Relaxed structures from a DFT study of CO adsorbed on Ni-terminated δ-Ni2Si(100) (axes b < a < c)

They can include metastable forms and reference structures, such as a clean host or a free molecule. Learned potentials proposed many of the starting structures, and made any amorphous part.

A slab (CNi48OSi24), relaxed in rev-vdW-DF2 with the first 32 atoms held:
74
Lattice="10.2355 0 0 -0.551 10.2207 0 0 0 22.5" pbc="T T F"
Ni 0.311 1.679 6
Ni 7.85 4.234 6
Ni 5.154 6.789 6
Ni 2.457 9.344 6
Ni 4.737 0.949 6.646
Ni 2.041 3.504 6.646
Ni 9.58 6.059 6.646
Ni 6.883 8.614 6.646
Si 9.008 0.055 6.872
Si 6.311 2.61 6.872
Si 3.615 5.165 6.872
Si 0.918 7.72 6.872
Si 2.542 1.332 7.232
Si -0.155 3.887 7.232
Si 7.384 6.443 7.232
Si 4.687 8.998 7.232
Ni 8.507 2.226 7.459
Ni 5.81 4.782 7.459
Ni 3.114 7.337 7.459
Ni 0.417 9.892 7.459
Ni 6.777 0.401 8.104
Ni 4.081 2.956 8.104
Ni 1.384 5.511 8.104
Ni 8.923 8.067 8.104
Ni 0.762 2.154 8.508
Ni 8.3 4.709 8.508
Ni 5.604 7.264 8.508
Ni 2.907 9.819 8.508
Ni 9.268 0.329 9.154
Ni 6.571 2.884 9.154
Ni 3.874 5.439 9.154
Ni 1.178 7.994 9.154
Si 4.994 1.224 9.342
Si 2.302 3.775 9.342
Si 9.843 6.33 9.325
Si 7.14 8.892 9.326
Si 8.732 2.466 9.786
Si 6.034 5.018 9.791
Si 3.34 7.575 9.786
Si 0.635 10.122 9.796
Ni 2.773 1.576 9.924
Ni 0.08 4.132 9.921
Ni 7.617 6.689 9.908
Ni 4.919 9.246 9.922
Ni 7.184 0.85 10.534
Ni 4.5 3.398 10.541
Ni 1.811 5.942 10.534
Ni 9.324 8.49 10.591
Ni 0.346 1.718 11.042
Ni 7.889 4.274 11.05
Ni 5.19 6.831 11.05
Ni 2.495 9.381 11.042
Ni 9.555 6.042 11.547
Ni 6.867 8.589 11.548
Ni 4.712 0.925 11.572
Ni 2.018 3.478 11.572
Ni 8.475 2.196 12.217
Si -0.176 3.87 12.246
Ni 5.785 4.756 12.222
Si 7.371 6.429 12.226
Ni 3.085 7.304 12.218
Si 0.851 7.65 12.22
Si 4.672 8.976 12.246
Ni 0.397 9.871 12.221
Si 8.39 10.204 12.221
Si 2.526 1.315 12.256
Si 6.237 2.538 12.277
Si 3.546 5.088 12.277
Ni 6.74 0.357 12.884
Ni 4.04 2.915 12.903
Ni 1.341 5.472 12.884
Ni 8.892 8.034 13
C 8.876 8.001 14.768
O 8.874 7.984 15.918

A slab (CNi48OSi24), relaxed in rev-vdW-DF2 with the first 32 atoms held:
74
Lattice="10.2355 0 0 -0.551 10.2207 0 0 0 22.5" pbc="T T F"
Ni 0.311 1.679 6
Ni 7.85 4.234 6
Ni 5.154 6.789 6
Ni 2.457 9.344 6
Ni 4.737 0.949 6.646
Ni 2.041 3.504 6.646
Ni 9.58 6.059 6.646
Ni 6.883 8.614 6.646
Si 9.008 0.055 6.872
Si 6.311 2.61 6.872
Si 3.615 5.165 6.872
Si 0.918 7.72 6.872
Si 2.542 1.332 7.232
Si -0.155 3.887 7.232
Si 7.384 6.443 7.232
Si 4.687 8.998 7.232
Ni 8.507 2.226 7.459
Ni 5.81 4.782 7.459
Ni 3.114 7.337 7.459
Ni 0.417 9.892 7.459
Ni 6.777 0.401 8.104
Ni 4.081 2.956 8.104
Ni 1.384 5.511 8.104
Ni 8.923 8.067 8.104
Ni 0.762 2.154 8.508
Ni 8.3 4.709 8.508
Ni 5.604 7.264 8.508
Ni 2.907 9.819 8.508
Ni 9.268 0.329 9.154
Ni 6.571 2.884 9.154
Ni 3.874 5.439 9.154
Ni 1.178 7.994 9.154
Si 2.304 3.779 9.343
Si 9.84 6.337 9.343
Si 5.001 1.223 9.355
Si 7.142 8.892 9.355
Si 3.365 7.602 9.714
Si 8.74 2.473 9.788
Si 6.033 5.024 9.794
Si 0.648 10.127 9.794
Ni 2.773 1.57 9.931
Ni 0.099 4.155 9.922
Ni 7.61 6.686 9.931
Ni 4.925 9.249 9.938
Ni 7.195 0.842 10.535
Ni 4.507 3.377 10.53
Ni 9.32 8.515 10.53
Ni 1.904 6.06 10.623
Ni 0.344 1.72 11.042
Ni 7.89 4.269 11.042
Ni 5.068 6.817 11.071
Ni 2.49 9.26 11.071
Ni 4.679 0.9 11.582
Ni 2.01 3.478 11.567
Ni 9.555 6.027 11.567
Ni 6.838 8.553 11.582
Ni 8.467 2.184 12.212
Si -0.183 3.858 12.249
Ni 5.781 4.738 12.199
Si 3.544 5.096 12.194
Si 0.853 7.646 12.194
Ni 0.376 9.861 12.199
Si 2.507 1.304 12.264
Si 6.224 2.518 12.278
Si 7.358 6.406 12.264
Si 4.657 8.965 12.261
Si 8.37 10.183 12.278
Ni 3.097 7.32 12.677
Ni 6.726 0.347 12.886
Ni 4.023 2.92 12.886
Ni 1.319 5.442 12.92
Ni 8.89 8.008 12.886
C 3.181 7.407 14.437
O 3.232 7.459 15.586

A slab (CNi48OSi24), relaxed in rev-vdW-DF2 with the first 32 atoms held:
74
Lattice="10.2355 0 0 -0.551 10.2207 0 0 0 22.5" pbc="T T F"
Ni 0.311 1.679 6
Ni 7.85 4.234 6
Ni 5.154 6.789 6
Ni 2.457 9.344 6
Ni 4.737 0.949 6.646
Ni 2.041 3.504 6.646
Ni 9.58 6.059 6.646
Ni 6.883 8.614 6.646
Si 9.008 0.055 6.872
Si 6.311 2.61 6.872
Si 3.615 5.165 6.872
Si 0.918 7.72 6.872
Si 2.542 1.332 7.232
Si -0.155 3.887 7.232
Si 7.384 6.443 7.232
Si 4.687 8.998 7.232
Ni 8.507 2.226 7.459
Ni 5.81 4.782 7.459
Ni 3.114 7.337 7.459
Ni 0.417 9.892 7.459
Ni 6.777 0.401 8.104
Ni 4.081 2.956 8.104
Ni 1.384 5.511 8.104
Ni 8.923 8.067 8.104
Ni 0.762 2.154 8.508
Ni 8.3 4.709 8.508
Ni 5.604 7.264 8.508
Ni 2.907 9.819 8.508
Ni 9.268 0.329 9.154
Ni 6.571 2.884 9.154
Ni 3.874 5.439 9.154
Ni 1.178 7.994 9.154
Si 4.991 1.221 9.344
Si 7.141 8.883 9.344
Si 2.291 3.783 9.355
Si 9.845 6.324 9.355
Si 8.754 2.487 9.722
Si 6.046 5.03 9.787
Si 3.345 7.581 9.786
Si 0.653 10.14 9.787
Ni 2.772 1.583 9.943
Ni 7.622 6.686 9.943
Ni 4.933 9.256 9.928
Ni 0.078 4.133 9.96
Ni 7.246 0.896 10.544
Ni 4.467 3.425 10.521
Ni 1.808 5.959 10.546
Ni 9.37 8.478 10.521
Ni 5.203 6.861 11.034
Ni 2.526 9.398 11.034
Ni 0.234 1.707 11.094
Ni 7.882 4.159 11.094
Ni 4.751 0.914 11.586
Ni 1.992 3.453 11.588
Ni 9.531 6.008 11.588
Ni 6.847 8.627 11.586
Si 6.237 2.594 12.047
Si 8.445 10.201 12.048
Ni 5.758 4.793 12.197
Ni 3.094 7.316 12.213
Ni 0.431 9.841 12.198
Si 2.536 1.306 12.274
Si -0.199 3.841 12.306
Si 3.516 5.085 12.27
Si 7.358 6.435 12.274
Si 0.844 7.617 12.27
Si 4.689 9 12.286
Ni 8.45 2.167 12.575
Ni 4.061 2.914 12.87
Ni 1.331 5.455 12.902
Ni 8.882 8.045 12.87
Ni 6.815 0.441 12.983
C 7.782 1.469 14.245
O 7.928 1.629 15.393
